Relaxed structures: TiN(001) on LaAlO3(11−20) (rhombohedral perovskite structure)

The metal film is strained to fit the substrate, and the learned potential PET-MAD placed it. DFT then relaxed the substrate's upper half and the film's two nearest planes, with the rest of the film rigid.

The substrate's slab alone (16 Al, 16 La and 48 O atoms), relaxed in r2SCAN+rVV10:
80
Lattice="-7.5501 -5.3435 0 7.5774 -5.3435 0 0 0 29.4637" pbc="T T F"
O 0.038 -7.019 5.5
O -3.793 -3.673 5.5
O 3.771 -3.673 5.5
O 0.024 -1.675 5.5
La -1.871 -8.017 6.418
O -1.878 -5.346 6.412
O 5.686 -5.346 6.412
La -1.884 -2.674 6.418
La 1.911 -8.018 6.457
O -5.66 -5.345 6.539
O 1.904 -5.345 6.539
La 1.898 -2.674 6.457
Al -0.005 -5.563 6.594
Al -3.751 -5.128 6.594
Al 3.813 -5.128 6.594
Al -0.018 -0.22 6.594
O -0.029 -9.258 7.616
O -3.713 -6.776 7.615
O 3.851 -6.776 7.615
O -0.043 -3.914 7.616
O -0.05 -6.543 8.091
O -3.705 -4.147 8.091
O 3.859 -4.147 8.091
O -0.064 -1.2 8.091
O 1.911 -8.016 9.063
O 1.897 -2.672 9.063
Al 0.033 -8.022 9.187
Al 3.789 -8.01 9.187
La -5.66 -5.345 9.209
La -1.877 -5.345 9.22
La 1.904 -5.345 9.209
La 5.687 -5.345 9.22
Al 0.019 -2.679 9.187
Al 3.776 -2.667 9.187
O -1.871 -8.016 9.293
O -1.885 -2.672 9.293
O 0.13 -9.426 10.464
O -3.871 -6.605 10.464
O 3.693 -6.605 10.464
O 0.116 -4.082 10.464
O 0.123 -6.754 10.614
O -3.878 -3.933 10.614
O 3.686 -3.933 10.614
O 0.109 -1.411 10.614
O -1.878 -5.344 11.786
O 5.686 -5.344 11.786
La -1.871 -8.016 11.858
La 1.911 -8.017 11.869
Al -7.537 -5.35 11.891
Al 0.026 -5.35 11.891
Al -3.781 -5.338 11.891
Al 3.782 -5.338 11.891
La -1.885 -2.673 11.858
La 1.897 -2.673 11.869
O -5.659 -5.344 12.015
O 1.904 -5.344 12.015
O -0.044 -9.214 12.986
O -3.699 -6.818 12.986
O 3.865 -6.818 12.986
O -0.057 -3.871 12.986
O -0.035 -6.585 13.463
O -3.72 -4.104 13.462
O 3.844 -4.104 13.462
O -0.049 -1.242 13.463
Al 0.002 -8.235 14.483
O 1.911 -8.018 14.538
Al -3.744 -7.799 14.483
Al 3.82 -7.799 14.483
Al -0.011 -2.891 14.483
O 1.897 -2.674 14.538
La -5.66 -5.345 14.621
La 1.904 -5.345 14.621
O -1.871 -8.016 14.664
La -1.878 -5.346 14.659
La 5.686 -5.346 14.659
O -1.885 -2.672 14.664
O 0.044 -9.69 15.577
O -3.786 -6.344 15.577
O 3.777 -6.344 15.577
O 0.03 -4.346 15.577

The strained film alone (36 N and 36 Ti atoms), relaxed in r2SCAN+rVV10:
72
Lattice="-7.5501 -5.3435 0 7.5774 -5.3435 0 0 0 29.4637" pbc="T T F"
N -0.563 -8.131 17.804
N 1.954 -6.35 17.804
N -2.25 -5.756 17.804
N -6.454 -5.163 17.804
N 4.47 -4.569 17.804
N 0.267 -3.975 17.804
N -3.937 -3.381 17.804
N 2.783 -2.194 17.804
N -1.42 -1.6 17.804
Ti 1.539 -8.428 17.955
Ti -2.665 -7.834 17.955
Ti 4.056 -6.647 17.955
Ti -0.148 -6.053 17.955
Ti -4.352 -5.46 17.955
Ti 6.572 -4.866 17.955
Ti 2.369 -4.272 17.955
Ti -1.835 -3.678 17.955
Ti 0.682 -1.897 17.955
N 1.539 -8.428 19.941
N -2.665 -7.834 19.941
N 4.056 -6.647 19.941
N -0.148 -6.053 19.941
N -4.352 -5.459 19.941
N 6.572 -4.866 19.941
N 2.369 -4.272 19.941
N -1.835 -3.678 19.941
N 0.682 -1.897 19.941
Ti -0.563 -8.131 19.958
Ti 1.954 -6.35 19.958
Ti -2.25 -5.756 19.958
Ti -6.453 -5.162 19.958
Ti 4.471 -4.569 19.958
Ti 0.267 -3.975 19.958
Ti -3.937 -3.381 19.958
Ti 2.784 -2.194 19.958
Ti -1.42 -1.6 19.958
Ti 1.538 -8.429 22.065
N -0.564 -8.132 22.065
Ti -2.666 -7.835 22.065
Ti 4.055 -6.648 22.065
N 1.953 -6.351 22.065
Ti -0.149 -6.054 22.065
N -2.251 -5.757 22.065
Ti -4.353 -5.46 22.065
N -6.454 -5.163 22.065
Ti 6.571 -4.866 22.065
N 4.469 -4.57 22.065
Ti 2.368 -4.273 22.065
N 0.266 -3.976 22.065
Ti -1.836 -3.679 22.065
N -3.938 -3.382 22.065
N 2.783 -2.195 22.065
Ti 0.681 -1.898 22.065
N -1.421 -1.601 22.065
N 1.538 -8.429 24.178
Ti -0.564 -8.132 24.178
N -2.666 -7.835 24.178
N 4.055 -6.648 24.178
Ti 1.953 -6.351 24.178
N -0.149 -6.054 24.178
Ti -2.251 -5.757 24.178
N -4.353 -5.46 24.178
Ti -6.454 -5.163 24.178
N 6.571 -4.866 24.178
Ti 4.469 -4.569 24.178
N 2.368 -4.273 24.178
Ti 0.266 -3.976 24.178
N -1.836 -3.679 24.178
Ti -3.938 -3.382 24.178
Ti 2.783 -2.195 24.178
N 0.681 -1.898 24.178
Ti -1.421 -1.601 24.178
